Relaxed surfaces of Hf6OsSb2 (P-62m)

Miller indices refer to the conventional cell with roughly a = 7.7 Å, c = 3.6 Å. A slab's termination, or an adsorbate's site, needn't be the most stable one. Unless it was free, the lattice is the bulk crystal's, which may come from another functional.

A (11-21) slab (24 Hf, 4 Os and 8 Sb atoms), relaxed in PBEsol with the first 18 atoms held:
36
Lattice="8.5302 0 0 -2.0206 8.2874 0 0 0 24.1911" pbc="T T F"
Sb 4.265 1.81 10.126
Sb 0.748 4.572 10.126
Hf 7.138 2.527 10.399
Hf 0.765 7.533 10.399
Hf 6.644 5.734 10.785
Hf 3.997 7.813 10.785
Hf 3.621 4.61 10.893
Os 0 0 11.439
Hf 1.63 2.076 11.435
Sb 5.761 3.715 12.752
Sb 2.245 6.477 12.752
Hf 4.282 1.151 13.025
Hf 0.104 4.432 13.025
Hf 7.514 1.43 13.411
Hf -0.39 7.639 13.411
Hf 5.117 6.515 13.519
Os 1.496 1.905 14.065
Hf 3.127 3.981 14.061
Sb 7.703 2.691 7.361
Sb 0.79 8.121 7.361
Hf 5.675 0.598 7.972
Hf -0.764 5.655 7.972
Hf 5.148 3.936 8.272
Hf 2.604 5.934 8.272
Hf 2.126 2.707 8.39
Os 5.084 6.473 8.738
Hf 0.232 0.295 8.817
Hf 5.715 3.064 15.523
Hf 1.624 6.278 15.523
Sb 5.767 0.143 15.681
Sb -1.227 5.636 15.681
Hf 0.148 0.189 15.865
Hf 3.107 1.24 15.973
Hf 0.468 3.312 15.973
Hf 4.517 5.75 16.441
Os 3.021 3.846 16.576

A (10-10) slab (12 Hf, 2 Os and 4 Sb atoms), relaxed in PBEsol:
18
Lattice="3.5727 0 0 0 7.746 0 0 0 27.0207" pbc="T T F"
Hf 0 1.595 7.881
Sb 1.786 3.9 7.905
Hf 1.786 6.714 8.484
Os 0 7.731 10.019
Hf 1.786 1.978 10.241
Hf 0 4.602 10.214
Hf 1.786 6.764 11.792
Sb 1.786 3.884 12.454
Hf 0 1.557 12.836
Hf 0 5.43 14.184
Sb 1.786 0.011 14.567
Hf 1.786 2.891 15.229
Hf 0 0.729 16.807
Hf 1.786 5.851 16.78
Os 0 3.858 17.001
Hf 1.786 2.841 18.537
Sb 1.786 0.027 19.115
Hf 0 5.468 19.139

A (11-20) slab (18 Hf, 3 Os and 6 Sb atoms), relaxed in PBEsol with the first 9 atoms held:
27
Lattice="3.5727 0 0 0 13.4164 0 0 0 25.6603" pbc="T T F"
Hf 1.786 6.708 11.373
Hf 0 4.052 11.782
Hf 0 9.364 11.782
Hf 0 0 12.51
Sb 1.786 2.236 13.316
Os 0 6.708 13.316
Sb 1.786 11.18 13.316
Hf 1.786 5.026 14.287
Hf 1.786 8.391 14.287
Hf 1.786 0 7.498
Hf 0 2.504 8.144
Hf 0 10.912 8.144
Hf 0 6.708 9.024
Os 0 0 9.36
Sb 1.786 4.473 9.371
Sb 1.786 8.943 9.371
Hf 1.786 1.704 10.461
Hf 1.786 11.713 10.461
Hf 1.786 0 15.289
Hf 0 2.669 15.63
Hf 0 10.747 15.63
Hf 0 6.708 16.241
Sb 1.786 4.544 17.233
Sb 1.786 8.872 17.233
Os 0 0 17.299
Hf 1.786 1.723 18.005
Hf 1.786 11.693 18.005

A (10-11) slab (24 Hf, 4 Os and 8 Sb atoms), relaxed in PBEsol with the first 14 atoms held:
36
Lattice="7.746 0 0 3.873 7.6003 0 0 0 27.2854" pbc="T T F"
Hf 4.844 6.955 11.444
Sb 7.746 6.466 11.704
Hf 3.067 1.679 12.23
Os 7.746 1.679 12.23
Sb 3.873 4.493 12.756
Hf 8.717 4.004 13.016
Hf 10.085 6.935 13.479
Hf 5.803 2.519 13.807
Hf 6.212 5.703 14.135
Hf 0.971 1.034 14.598
Sb 3.873 0.546 14.858
Hf 3.067 3.359 15.383
Os 7.746 3.359 15.383
Sb 3.873 6.172 15.909
Hf 9.716 6.868 7.827
Hf 6.319 2.304 8.135
Sb 7.696 4.835 8.277
Hf 4.837 5.495 8.523
Os 7.776 0.209 9.054
Hf 3.116 0.021 9.247
Sb 3.783 2.865 9.347
Hf 8.719 2.497 9.957
Hf 10.05 5.304 10.325
Hf 5.762 0.881 10.688
Hf 6.177 4.059 10.896
Hf 8.7 5.668 16.214
Hf 6.15 0.987 16.721
Hf 5.735 4.1 16.863
Hf 6.206 7.274 17.361
Hf 8.723 2.598 17.685
Sb 3.781 2.215 18.29
Hf 3.027 5.076 18.37
Os 7.692 4.933 18.459
Hf 8.723 7.16 19.138
Sb 7.745 0.23 19.251
Hf 6.356 2.796 19.449
